Relaxed structures from a DFT study of these cases:
- a 2-atom Mo cluster on bare α-MoO3(010)
- a single Mo adatom on bare α-MoO3(010)
- a 3-atom Mo cluster on bare α-MoO3(010)
- a 4-atom Mo cluster on bare α-MoO3(010)
- a 5-atom Mo cluster on bare α-MoO3(010)
- a 6-atom Mo cluster on bare α-MoO3(010)

They can include metastable forms and reference structures, such as a clean host or a free molecule. Learned potentials proposed many of the starting structures, and made any amorphous part.

A slab (Mo19O54, net moment 2 μB), relaxed in r2SCAN+rVV10 with the first 27 atoms held:
73
Lattice="11.0355 0 0 0 11.7096 0 0 0 24.7" pbc="T T F"
O 2.754 3.767 2
O 6.432 3.767 2
O 10.111 3.767 2
O 2.754 7.671 2
O 6.432 7.671 2
O 10.111 7.671 2
O 2.754 11.574 2
O 6.432 11.574 2
O 10.111 11.574 2
Mo 2.754 3.602 3.657
Mo 6.432 3.602 3.657
Mo 10.111 3.602 3.657
Mo 2.754 7.505 3.657
Mo 6.432 7.505 3.657
Mo 10.111 7.505 3.657
Mo 2.754 11.408 3.657
Mo 6.432 11.408 3.657
Mo 10.111 11.408 3.657
O 2.754 1.868 3.876
O 6.432 1.868 3.876
O 10.111 1.868 3.876
O 2.754 5.771 3.876
O 6.432 5.771 3.876
O 10.111 5.771 3.876
O 2.754 9.674 3.876
O 6.432 9.674 3.876
O 10.111 9.674 3.876
O 4.597 3.859 4.212
O 4.59 7.772 4.209
O 8.275 7.765 4.225
O 8.26 11.647 4.22
O 4.585 11.672 4.229
O 0.927 3.843 4.273
O 8.261 3.912 4.28
O 0.912 7.756 4.25
O 0.927 11.664 4.287
O 10.11 4.061 5.828
O 10.089 11.571 5.891
O 8.302 1.93 6.029
O 6.455 7.811 6.045
O 2.715 0.064 6.127
O 2.738 3.809 6.099
O 6.472 3.844 6.091
O 2.77 7.805 6.073
O 10.064 7.805 6.104
O 6.462 11.704 6.13
O 4.636 1.98 6.385
Mo 8.311 4.097 6.444
O 4.611 5.843 6.371
O 4.593 9.821 6.402
Mo 8.296 0.225 6.468
O 0.541 1.965 6.462
Mo 0.903 4.025 6.5
O 0.975 5.828 6.51
O 0.95 9.769 6.528
O 8.248 9.867 6.545
Mo 0.88 11.567 6.53
Mo 4.579 0.208 6.633
Mo 4.599 4.086 6.617
O 8.219 5.817 6.644
Mo 4.587 8.035 6.586
Mo 0.913 7.791 6.665
Mo 8.264 8.077 6.654
Mo 10.365 1.993 8.043
O 8.87 3.442 8.016
O 8.835 0.553 8.131
O 0.556 0.244 8.215
O 0.557 3.699 8.203
O 4.587 7.863 8.244
O 4.562 0.101 8.296
O 4.59 3.971 8.28
O 0.87 7.811 8.322
O 8.279 7.891 8.309

A slab (Mo19O54, net moment 2 μB), relaxed in r2SCAN+rVV10 with the first 27 atoms held:
73
Lattice="11.0355 0 0 0 11.7096 0 0 0 24.7" pbc="T T F"
O 2.754 3.767 2
O 6.432 3.767 2
O 10.111 3.767 2
O 2.754 7.671 2
O 6.432 7.671 2
O 10.111 7.671 2
O 2.754 11.574 2
O 6.432 11.574 2
O 10.111 11.574 2
Mo 2.754 3.602 3.657
Mo 6.432 3.602 3.657
Mo 10.111 3.602 3.657
Mo 2.754 7.505 3.657
Mo 6.432 7.505 3.657
Mo 10.111 7.505 3.657
Mo 2.754 11.408 3.657
Mo 6.432 11.408 3.657
Mo 10.111 11.408 3.657
O 2.754 1.868 3.876
O 6.432 1.868 3.876
O 10.111 1.868 3.876
O 2.754 5.771 3.876
O 6.432 5.771 3.876
O 10.111 5.771 3.876
O 2.754 9.674 3.876
O 6.432 9.674 3.876
O 10.111 9.674 3.876
O 4.594 3.879 4.147
O 8.253 7.795 4.145
O 8.295 3.892 4.185
O 0.897 7.82 4.186
O 0.923 11.694 4.221
O 4.591 11.678 4.204
O 8.278 11.697 4.182
O 0.914 3.876 4.291
O 4.596 7.817 4.298
O 2.667 7.921 5.792
O 2.795 3.862 5.939
O 6.451 3.899 6.012
O 10.055 7.739 5.965
O 6.427 11.675 6.016
O 10.119 0.033 6.073
O 10.152 3.923 6.112
O 6.457 7.749 6.068
O 2.808 11.708 6.071
O 4.593 5.855 6.201
O 4.638 2.018 6.396
O 8.257 2.009 6.35
O 1.029 5.924 6.363
O 8.267 5.879 6.386
Mo 4.473 7.903 6.415
Mo 0.846 7.998 6.45
O 8.272 9.81 6.362
Mo 4.613 4.074 6.54
O 0.893 9.801 6.496
Mo 4.616 0.244 6.616
Mo 8.292 0.242 6.584
O 0.933 2.024 6.581
Mo 0.971 3.834 6.55
Mo 8.287 4.13 6.607
Mo 8.229 8.053 6.599
Mo 0.946 0.055 6.684
O 4.622 9.613 6.682
Mo 1.931 6.37 8.034
O 3.543 7.193 8.122
O 8.279 0.114 8.245
O 4.451 4.098 8.206
O 1.374 4.326 8.211
O 1.049 0.056 8.337
O 4.599 0.118 8.276
O 8.264 3.984 8.269
O 0.658 7.749 8.322
O 8.275 7.909 8.261

A slab (Mo19O54, net moment 2 μB), relaxed in r2SCAN+rVV10 with the first 27 atoms held:
73
Lattice="11.0355 0 0 0 11.7096 0 0 0 24.7" pbc="T T F"
O 2.754 3.767 2
O 6.432 3.767 2
O 10.111 3.767 2
O 2.754 7.671 2
O 6.432 7.671 2
O 10.111 7.671 2
O 2.754 11.574 2
O 6.432 11.574 2
O 10.111 11.574 2
Mo 2.754 3.602 3.657
Mo 6.432 3.602 3.657
Mo 10.111 3.602 3.657
Mo 2.754 7.505 3.657
Mo 6.432 7.505 3.657
Mo 10.111 7.505 3.657
Mo 2.754 11.408 3.657
Mo 6.432 11.408 3.657
Mo 10.111 11.408 3.657
O 2.754 1.868 3.876
O 6.432 1.868 3.876
O 10.111 1.868 3.876
O 2.754 5.771 3.876
O 6.432 5.771 3.876
O 10.111 5.771 3.876
O 2.754 9.674 3.876
O 6.432 9.674 3.876
O 10.111 9.674 3.876
O 0.901 7.802 4.141
O 0.92 3.896 4.182
O 4.599 3.867 4.224
O 8.266 3.915 4.181
O 4.578 7.762 4.216
O 0.937 11.695 4.177
O 8.271 11.706 4.162
O 8.274 7.806 4.263
O 4.594 11.688 4.296
O 6.373 7.713 5.831
O 6.494 0.048 5.918
O 10.114 0.026 5.979
O 10.094 3.998 6.013
O 10.119 7.804 6.042
O 2.69 7.852 5.971
O 2.754 3.875 6.066
O 6.478 3.947 6.066
O 2.78 11.702 6.114
O 8.305 9.812 6.247
O 0.885 2.01 6.34
O 8.32 2.08 6.382
O 0.939 5.938 6.379
Mo 8.164 8.091 6.381
O 4.701 9.719 6.357
O 0.875 9.858 6.366
Mo 4.648 0.068 6.535
Mo 8.3 0.332 6.502
O 4.58 5.837 6.503
Mo 4.531 7.629 6.456
Mo 0.928 0.259 6.594
O 4.617 1.884 6.583
Mo 0.935 4.178 6.58
Mo 8.277 4.221 6.632
O 8.245 6.048 6.592
Mo 0.866 8.092 6.598
Mo 4.617 3.845 6.682
O 8.184 0.041 8.149
Mo 5.579 9.288 8.052
O 0.92 4.008 8.238
O 7.199 8.521 8.201
O 5.061 11.318 8.21
O 0.897 0.151 8.257
O 4.687 3.909 8.334
O 8.261 3.983 8.277
O 4.281 7.928 8.313
O 0.901 7.953 8.26

A slab (Mo19O54, net moment 2 μB), relaxed in PBEsol with the first 27 atoms held:
73
Lattice="11.0355 0 0 0 11.7096 0 0 0 24.7" pbc="T T F"
O 2.754 3.767 2
O 6.432 3.767 2
O 10.111 3.767 2
O 2.754 7.671 2
O 6.432 7.671 2
O 10.111 7.671 2
O 2.754 11.574 2
O 6.432 11.574 2
O 10.111 11.574 2
Mo 2.754 3.602 3.657
Mo 6.432 3.602 3.657
Mo 10.111 3.602 3.657
Mo 2.754 7.505 3.657
Mo 6.432 7.505 3.657
Mo 10.111 7.505 3.657
Mo 2.754 11.408 3.657
Mo 6.432 11.408 3.657
Mo 10.111 11.408 3.657
O 2.754 1.868 3.876
O 6.432 1.868 3.876
O 10.111 1.868 3.876
O 2.754 5.771 3.876
O 6.432 5.771 3.876
O 10.111 5.771 3.876
O 2.754 9.674 3.876
O 6.432 9.674 3.876
O 10.111 9.674 3.876
O 0.901 7.792 4.148
O 0.921 3.882 4.185
O 4.601 3.859 4.226
O 8.264 3.901 4.185
O 4.578 7.746 4.224
O 0.94 11.681 4.177
O 8.271 11.692 4.161
O 8.274 7.805 4.277
O 4.594 11.682 4.31
O 6.384 7.698 5.814
O 6.496 0.06 5.918
O 10.116 0.025 5.975
O 10.095 4.002 6.022
O 2.699 7.846 5.98
O 10.104 7.792 6.039
O 2.766 3.875 6.071
O 6.469 3.943 6.091
O 2.79 11.681 6.132
O 4.743 9.707 6.341
O 8.296 9.788 6.257
O 0.898 1.994 6.358
O 8.321 2.073 6.411
O 0.938 5.925 6.387
Mo 4.541 7.621 6.433
Mo 8.179 8.043 6.38
O 0.875 9.838 6.376
Mo 4.653 0.061 6.512
Mo 8.305 0.306 6.502
O 4.593 5.826 6.508
Mo 0.927 0.226 6.593
O 4.627 1.877 6.599
Mo 0.934 4.149 6.577
Mo 8.28 4.182 6.645
O 8.243 6.044 6.618
Mo 0.869 8.057 6.593
Mo 4.616 3.844 6.673
Mo 5.57 9.276 8.035
O 8.2 0.012 8.153
O 0.918 3.989 8.24
O 7.191 8.504 8.16
O 5.075 11.261 8.195
O 0.882 0.117 8.261
O 4.652 3.908 8.333
O 8.273 3.977 8.298
O 0.892 7.925 8.26
O 4.284 7.934 8.306

A slab (Mo19O54, net moment 2 μB), relaxed in rev-vdW-DF2 with the first 27 atoms held:
73
Lattice="11.0355 0 0 0 11.7096 0 0 0 24.7" pbc="T T F"
O 2.754 3.767 2
O 6.432 3.767 2
O 10.111 3.767 2
O 2.754 7.671 2
O 6.432 7.671 2
O 10.111 7.671 2
O 2.754 11.574 2
O 6.432 11.574 2
O 10.111 11.574 2
Mo 2.754 3.602 3.657
Mo 6.432 3.602 3.657
Mo 10.111 3.602 3.657
Mo 2.754 7.505 3.657
Mo 6.432 7.505 3.657
Mo 10.111 7.505 3.657
Mo 2.754 11.408 3.657
Mo 6.432 11.408 3.657
Mo 10.111 11.408 3.657
O 2.754 1.868 3.876
O 6.432 1.868 3.876
O 10.111 1.868 3.876
O 2.754 5.771 3.876
O 6.432 5.771 3.876
O 10.111 5.771 3.876
O 2.754 9.674 3.876
O 6.432 9.674 3.876
O 10.111 9.674 3.876
O 0.921 3.893 4.201
O 4.599 3.868 4.237
O 8.265 3.912 4.195
O 0.901 7.8 4.155
O 4.577 7.759 4.234
O 0.939 11.692 4.191
O 8.271 11.703 4.174
O 8.276 7.807 4.291
O 4.593 11.69 4.317
O 6.378 7.702 5.84
O 6.495 0.046 5.954
O 10.116 0.018 6.012
O 2.698 7.85 6.012
O 2.767 3.864 6.114
O 6.469 3.935 6.127
O 10.092 4.003 6.068
O 10.111 7.783 6.075
O 2.788 11.679 6.173
O 8.294 9.795 6.296
O 0.891 1.998 6.394
O 8.323 2.072 6.435
O 0.947 5.925 6.432
Mo 8.176 8.044 6.424
O 4.727 9.708 6.399
O 0.872 9.839 6.421
O 4.587 5.821 6.534
Mo 4.536 7.621 6.484
Mo 4.656 0.05 6.579
Mo 8.306 0.3 6.556
O 4.628 1.877 6.646
Mo 0.936 4.14 6.64
Mo 0.927 0.222 6.654
Mo 4.616 3.838 6.737
Mo 8.28 4.175 6.71
O 8.238 6.041 6.675
Mo 0.867 8.051 6.656
Mo 5.576 9.271 8.111
O 8.205 0.029 8.219
O 7.204 8.503 8.244
O 0.884 0.13 8.33
O 0.923 3.992 8.312
O 0.89 7.929 8.332
O 5.069 11.283 8.274
O 4.659 3.917 8.405
O 8.268 3.964 8.37
O 4.29 7.904 8.366

A slab (Mo20O54), relaxed in r2SCAN+rVV10 with the first 27 atoms held:
74
Lattice="11.0355 0 0 0 11.7096 0 0 0 24.7" pbc="T T F"
O 2.754 3.767 2
O 6.432 3.767 2
O 10.111 3.767 2
O 2.754 7.671 2
O 6.432 7.671 2
O 10.111 7.671 2
O 2.754 11.574 2
O 6.432 11.574 2
O 10.111 11.574 2
Mo 2.754 3.602 3.657
Mo 6.432 3.602 3.657
Mo 10.111 3.602 3.657
Mo 2.754 7.505 3.657
Mo 6.432 7.505 3.657
Mo 10.111 7.505 3.657
Mo 2.754 11.408 3.657
Mo 6.432 11.408 3.657
Mo 10.111 11.408 3.657
O 2.754 1.868 3.876
O 6.432 1.868 3.876
O 10.111 1.868 3.876
O 2.754 5.771 3.876
O 6.432 5.771 3.876
O 10.111 5.771 3.876
O 2.754 9.674 3.876
O 6.432 9.674 3.876
O 10.111 9.674 3.876
O 0.917 3.873 4.223
O 4.602 3.857 4.228
O 8.278 3.888 4.197
O 0.905 7.815 4.212
O 4.593 7.79 4.217
O 8.262 7.789 4.194
O 0.92 11.696 4.201
O 4.589 11.681 4.21
O 8.27 11.7 4.179
O 2.774 3.775 5.933
O 2.726 7.918 5.901
O 10.103 0.017 6.016
O 6.437 3.914 6.046
O 10.11 7.773 6.022
O 6.452 11.677 6.048
O 10.157 3.979 6.098
O 6.388 7.734 6.109
O 2.745 11.699 6.085
O 4.454 5.779 6.346
O 1.052 5.941 6.335
O 4.66 1.923 6.425
O 8.288 2.025 6.374
O 8.28 5.905 6.351
O 0.842 9.793 6.408
O 8.275 9.77 6.365
O 0.903 1.981 6.514
Mo 4.615 3.696 6.512
Mo 0.886 8.038 6.48
O 4.606 9.742 6.511
Mo 0.912 0.164 6.636
Mo 8.271 0.25 6.577
Mo 0.996 3.928 6.565
Mo 8.31 4.139 6.592
Mo 4.506 7.812 6.56
Mo 8.221 8.017 6.592
Mo 4.59 11.578 6.652
O 8.284 0.087 8.236
Mo 1.611 5.793 8.21
Mo 3.886 5.953 8.217
O 1.029 7.781 8.239
O 4.552 0.052 8.305
O 4.48 3.959 8.265
O 8.283 4.028 8.258
O 8.267 7.871 8.256
O 0.93 11.682 8.29
O 1.074 3.877 8.414
O 4.41 7.87 8.409

A slab (Mo20O54), relaxed in r2SCAN+rVV10 with the first 27 atoms held:
74
Lattice="11.0355 0 0 0 11.7096 0 0 0 24.7" pbc="T T F"
O 2.754 3.767 2
O 6.432 3.767 2
O 10.111 3.767 2
O 2.754 7.671 2
O 6.432 7.671 2
O 10.111 7.671 2
O 2.754 11.574 2
O 6.432 11.574 2
O 10.111 11.574 2
Mo 2.754 3.602 3.657
Mo 6.432 3.602 3.657
Mo 10.111 3.602 3.657
Mo 2.754 7.505 3.657
Mo 6.432 7.505 3.657
Mo 10.111 7.505 3.657
Mo 2.754 11.408 3.657
Mo 6.432 11.408 3.657
Mo 10.111 11.408 3.657
O 2.754 1.868 3.876
O 6.432 1.868 3.876
O 10.111 1.868 3.876
O 2.754 5.771 3.876
O 6.432 5.771 3.876
O 10.111 5.771 3.876
O 2.754 9.674 3.876
O 6.432 9.674 3.876
O 10.111 9.674 3.876
O 0.916 3.904 4.225
O 4.593 3.891 4.185
O 8.27 3.903 4.223
O 0.91 7.778 4.207
O 4.593 7.799 4.18
O 8.276 7.777 4.207
O 0.922 11.675 4.216
O 4.593 11.699 4.2
O 8.264 11.675 4.216
O 10.11 4.035 5.914
O 10.111 11.597 5.894
O 2.738 3.87 6.04
O 6.448 3.869 6.037
O 2.773 7.808 6.025
O 6.414 7.805 6.022
O 2.736 0.078 6.078
O 6.45 0.079 6.08
O 10.11 7.797 6.085
O 0.762 2.024 6.343
O 4.59 2.036 6.348
O 8.423 2.024 6.344
O 4.591 5.876 6.355
O 4.592 9.852 6.374
Mo 0.9 4.08 6.511
Mo 8.284 4.082 6.51
O 0.982 5.851 6.468
O 8.204 5.851 6.469
O 0.941 9.742 6.464
O 8.242 9.744 6.461
Mo 0.868 11.672 6.538
Mo 8.317 11.675 6.538
Mo 4.591 0.266 6.588
Mo 4.593 4.13 6.584
Mo 0.916 7.921 6.644
Mo 8.27 7.925 6.642
Mo 4.593 8.085 6.569
Mo 0.218 1.75 8.211
Mo 8.968 1.75 8.211
O 4.594 7.913 8.229
O 4.59 0.158 8.255
O 0.741 3.781 8.256
O 8.443 3.78 8.255
O 4.595 3.996 8.251
O 0.884 7.802 8.304
O 8.299 7.805 8.302
O 0.781 11.57 8.389
O 8.405 11.569 8.389

A slab (Mo20O54), relaxed in r2SCAN+rVV10 with the first 27 atoms held:
74
Lattice="11.0355 0 0 0 11.7096 0 0 0 24.7" pbc="T T F"
O 2.754 3.767 2
O 6.432 3.767 2
O 10.111 3.767 2
O 2.754 7.671 2
O 6.432 7.671 2
O 10.111 7.671 2
O 2.754 11.574 2
O 6.432 11.574 2
O 10.111 11.574 2
Mo 2.754 3.602 3.657
Mo 6.432 3.602 3.657
Mo 10.111 3.602 3.657
Mo 2.754 7.505 3.657
Mo 6.432 7.505 3.657
Mo 10.111 7.505 3.657
Mo 2.754 11.408 3.657
Mo 6.432 11.408 3.657
Mo 10.111 11.408 3.657
O 2.754 1.868 3.876
O 6.432 1.868 3.876
O 10.111 1.868 3.876
O 2.754 5.771 3.876
O 6.432 5.771 3.876
O 10.111 5.771 3.876
O 2.754 9.674 3.876
O 6.432 9.674 3.876
O 10.111 9.674 3.876
O 8.269 3.898 4.131
O 0.958 3.874 4.233
O 0.904 7.823 4.241
O 4.598 7.788 4.227
O 8.266 7.786 4.203
O 0.919 11.695 4.199
O 4.59 11.67 4.218
O 8.271 11.696 4.178
O 4.564 3.864 4.281
O 2.743 7.72 5.792
O 2.705 0.047 6.024
O 6.509 3.88 5.978
O 10.064 3.929 5.955
O 10.148 11.674 6.015
O 10.096 7.831 6.118
O 6.457 11.668 6.052
O 0.813 5.899 6.175
O 6.409 7.838 6.183
O 8.315 1.992 6.354
O 4.593 5.841 6.368
O 8.271 5.935 6.428
O 8.296 9.802 6.401
O 4.68 1.912 6.456
O 0.852 2.057 6.468
O 2.788 3.855 6.539
O 4.501 9.716 6.473
O 1.016 9.759 6.475
Mo 8.256 0.229 6.59
Mo 0.913 0.267 6.581
Mo 8.306 4.159 6.591
Mo 0.893 8.043 6.559
Mo 4.589 11.686 6.648
Mo 4.772 3.701 6.712
Mo 2.674 5.865 6.731
Mo 4.558 7.93 6.651
Mo 8.246 8.052 6.688
Mo 0.785 4.001 6.801
O 0.932 0.049 8.235
O 8.309 3.969 8.248
O 8.245 0.108 8.254
O 4.596 11.672 8.305
O 4.989 3.836 8.357
O 0.447 4.034 8.423
O 0.779 7.785 8.425
O 8.255 7.959 8.353
O 4.442 7.839 8.494
Mo 2.595 7.204 8.569

A slab (Mo20O54), relaxed in PBEsol with the first 27 atoms held:
74
Lattice="11.0355 0 0 0 11.7096 0 0 0 24.7" pbc="T T F"
O 2.754 3.767 2
O 6.432 3.767 2
O 10.111 3.767 2
O 2.754 7.671 2
O 6.432 7.671 2
O 10.111 7.671 2
O 2.754 11.574 2
O 6.432 11.574 2
O 10.111 11.574 2
Mo 2.754 3.602 3.657
Mo 6.432 3.602 3.657
Mo 10.111 3.602 3.657
Mo 2.754 7.505 3.657
Mo 6.432 7.505 3.657
Mo 10.111 7.505 3.657
Mo 2.754 11.408 3.657
Mo 6.432 11.408 3.657
Mo 10.111 11.408 3.657
O 2.754 1.868 3.876
O 6.432 1.868 3.876
O 10.111 1.868 3.876
O 2.754 5.771 3.876
O 6.432 5.771 3.876
O 10.111 5.771 3.876
O 2.754 9.674 3.876
O 6.432 9.674 3.876
O 10.111 9.674 3.876
O 0.917 3.905 4.216
O 4.593 3.885 4.18
O 8.269 3.904 4.215
O 0.91 7.776 4.202
O 4.593 7.794 4.176
O 8.276 7.776 4.202
O 0.923 11.666 4.218
O 4.593 11.693 4.199
O 8.263 11.666 4.217
O 10.111 4.028 5.901
O 10.111 11.597 5.88
O 2.734 3.863 6.041
O 6.452 3.863 6.04
O 2.766 7.808 6.023
O 6.42 7.809 6.023
O 2.729 0.069 6.086
O 6.457 0.069 6.086
O 10.111 7.796 6.087
O 0.755 2.011 6.319
O 8.431 2.011 6.319
O 4.593 2.02 6.359
O 4.593 5.866 6.362
O 4.594 9.838 6.378
Mo 0.897 4.065 6.505
Mo 8.289 4.066 6.504
O 0.972 5.844 6.477
O 8.213 5.844 6.476
O 0.935 9.742 6.484
O 8.251 9.742 6.483
Mo 0.869 11.66 6.526
Mo 8.317 11.661 6.526
Mo 4.593 0.234 6.584
Mo 4.593 4.105 6.579
Mo 0.916 7.905 6.638
Mo 8.27 7.906 6.638
Mo 4.593 8.057 6.563
Mo 0.224 1.777 8.18
Mo 8.962 1.777 8.18
O 4.594 3.976 8.249
O 4.593 7.894 8.227
O 4.593 0.126 8.254
O 0.753 3.767 8.266
O 8.433 3.767 8.265
O 0.893 7.783 8.303
O 8.292 7.783 8.302
O 0.756 11.603 8.384
O 8.43 11.603 8.384

A slab (Mo20O54), relaxed in rev-vdW-DF2 with the first 27 atoms held:
74
Lattice="11.0355 0 0 0 11.7096 0 0 0 24.7" pbc="T T F"
O 2.754 3.767 2
O 6.432 3.767 2
O 10.111 3.767 2
O 2.754 7.671 2
O 6.432 7.671 2
O 10.111 7.671 2
O 2.754 11.574 2
O 6.432 11.574 2
O 10.111 11.574 2
Mo 2.754 3.602 3.657
Mo 6.432 3.602 3.657
Mo 10.111 3.602 3.657
Mo 2.754 7.505 3.657
Mo 6.432 7.505 3.657
Mo 10.111 7.505 3.657
Mo 2.754 11.408 3.657
Mo 6.432 11.408 3.657
Mo 10.111 11.408 3.657
O 2.754 1.868 3.876
O 6.432 1.868 3.876
O 10.111 1.868 3.876
O 2.754 5.771 3.876
O 6.432 5.771 3.876
O 10.111 5.771 3.876
O 2.754 9.674 3.876
O 6.432 9.674 3.876
O 10.111 9.674 3.876
O 0.917 3.905 4.235
O 4.593 3.89 4.199
O 8.269 3.904 4.234
O 0.91 7.78 4.217
O 4.593 7.799 4.194
O 8.276 7.78 4.217
O 0.923 11.673 4.235
O 4.593 11.697 4.218
O 8.263 11.673 4.235
O 10.111 4.025 5.943
O 10.111 11.591 5.915
O 2.728 0.067 6.13
O 6.458 0.068 6.13
O 2.735 3.851 6.081
O 6.451 3.851 6.08
O 2.769 7.799 6.067
O 6.417 7.799 6.066
O 10.111 7.779 6.134
O 0.751 2.007 6.381
O 4.593 2.017 6.401
O 8.435 2.007 6.381
O 4.593 5.863 6.405
O 4.593 9.839 6.421
O 0.98 5.847 6.512
O 8.206 5.847 6.511
O 0.94 9.732 6.511
O 8.246 9.732 6.51
Mo 4.593 0.227 6.648
Mo 0.898 4.06 6.561
Mo 4.593 4.096 6.639
Mo 8.288 4.061 6.56
Mo 4.593 8.049 6.625
Mo 0.869 11.652 6.578
Mo 8.317 11.653 6.577
Mo 0.917 7.892 6.701
Mo 8.269 7.893 6.7
O 4.593 0.133 8.327
Mo 0.225 1.767 8.26
Mo 8.96 1.767 8.26
O 0.757 3.787 8.331
O 8.429 3.787 8.33
O 4.593 3.977 8.319
O 4.593 7.898 8.298
O 0.895 7.792 8.375
O 8.29 7.792 8.374
O 0.765 11.575 8.441
O 8.421 11.575 8.441

A slab (Mo20O54), relaxed in PBEsol with the first 27 atoms held:
74
Lattice="11.0355 0 0 0 11.7096 0 0 0 24.7" pbc="T T F"
O 2.754 3.767 2
O 6.432 3.767 2
O 10.111 3.767 2
O 2.754 7.671 2
O 6.432 7.671 2
O 10.111 7.671 2
O 2.754 11.574 2
O 6.432 11.574 2
O 10.111 11.574 2
Mo 2.754 3.602 3.657
Mo 6.432 3.602 3.657
Mo 10.111 3.602 3.657
Mo 2.754 7.505 3.657
Mo 6.432 7.505 3.657
Mo 10.111 7.505 3.657
Mo 2.754 11.408 3.657
Mo 6.432 11.408 3.657
Mo 10.111 11.408 3.657
O 2.754 1.868 3.876
O 6.432 1.868 3.876
O 10.111 1.868 3.876
O 2.754 5.771 3.876
O 6.432 5.771 3.876
O 10.111 5.771 3.876
O 2.754 9.674 3.876
O 6.432 9.674 3.876
O 10.111 9.674 3.876
O 8.269 3.89 4.127
O 0.956 3.87 4.229
O 0.904 7.816 4.233
O 4.6 7.788 4.246
O 8.264 7.777 4.196
O 0.92 11.689 4.197
O 4.59 11.668 4.213
O 8.27 11.687 4.174
O 4.563 3.861 4.274
O 2.731 7.715 5.784
O 2.716 0.048 6.021
O 6.5 3.877 5.98
O 10.071 3.915 5.955
O 10.148 11.679 6.013
O 10.108 7.83 6.128
O 6.447 11.667 6.057
O 0.817 5.895 6.195
O 6.412 7.849 6.198
O 4.595 5.845 6.337
O 8.314 1.979 6.366
O 8.276 5.913 6.447
O 8.296 9.788 6.425
O 4.672 1.915 6.469
O 0.854 2.043 6.486
O 2.779 3.849 6.54
O 4.498 9.716 6.483
O 1.012 9.758 6.473
Mo 0.915 0.24 6.577
Mo 8.26 0.192 6.592
Mo 8.301 4.114 6.594
Mo 4.554 7.924 6.618
Mo 0.898 8.03 6.562
Mo 4.593 11.694 6.633
Mo 4.76 3.716 6.701
Mo 2.685 5.861 6.713
Mo 8.251 8.015 6.698
Mo 0.784 3.977 6.781
O 0.931 0.029 8.236
O 8.246 0.086 8.259
O 4.977 3.858 8.35
O 8.305 3.938 8.256
O 4.605 11.673 8.295
O 0.465 4.015 8.412
O 0.847 7.804 8.435
O 8.264 7.927 8.366
Mo 2.655 7.207 8.55
O 4.486 7.783 8.482

A slab (Mo20O54), relaxed in rev-vdW-DF2 with the first 27 atoms held:
74
Lattice="11.0355 0 0 0 11.7096 0 0 0 24.7" pbc="T T F"
O 2.754 3.767 2
O 6.432 3.767 2
O 10.111 3.767 2
O 2.754 7.671 2
O 6.432 7.671 2
O 10.111 7.671 2
O 2.754 11.574 2
O 6.432 11.574 2
O 10.111 11.574 2
Mo 2.754 3.602 3.657
Mo 6.432 3.602 3.657
Mo 10.111 3.602 3.657
Mo 2.754 7.505 3.657
Mo 6.432 7.505 3.657
Mo 10.111 7.505 3.657
Mo 2.754 11.408 3.657
Mo 6.432 11.408 3.657
Mo 10.111 11.408 3.657
O 2.754 1.868 3.876
O 6.432 1.868 3.876
O 10.111 1.868 3.876
O 2.754 5.771 3.876
O 6.432 5.771 3.876
O 10.111 5.771 3.876
O 2.754 9.674 3.876
O 6.432 9.674 3.876
O 10.111 9.674 3.876
O 8.269 3.896 4.141
O 0.957 3.876 4.247
O 0.903 7.82 4.248
O 8.265 7.782 4.215
O 0.919 11.697 4.211
O 4.591 11.674 4.23
O 8.27 11.692 4.194
O 4.561 3.867 4.295
O 4.602 7.791 4.258
O 2.733 7.691 5.823
O 6.503 3.877 6.016
O 10.07 3.912 5.994
O 2.715 0.054 6.059
O 6.445 11.659 6.104
O 10.151 11.665 6.059
O 10.109 7.838 6.172
O 0.813 5.891 6.256
O 6.41 7.845 6.254
O 8.31 1.974 6.41
O 4.597 5.835 6.405
O 4.677 1.917 6.5
O 0.848 2.043 6.529
O 8.28 5.916 6.499
O 4.477 9.721 6.514
O 1.032 9.767 6.501
O 8.302 9.783 6.48
Mo 0.914 0.234 6.638
O 2.776 3.843 6.648
Mo 0.894 8.035 6.61
Mo 8.259 0.179 6.659
Mo 8.301 4.102 6.655
Mo 4.555 7.927 6.68
Mo 4.591 11.697 6.693
Mo 4.771 3.719 6.776
Mo 2.679 5.859 6.805
Mo 8.249 8 6.775
Mo 0.769 3.973 6.867
O 0.93 0.029 8.307
O 8.242 0.094 8.335
O 8.298 3.932 8.325
O 5.024 3.833 8.43
O 4.611 11.676 8.365
O 0.423 4.008 8.5
O 0.827 7.833 8.493
O 4.494 7.813 8.548
O 8.263 7.928 8.452
Mo 2.646 7.227 8.638
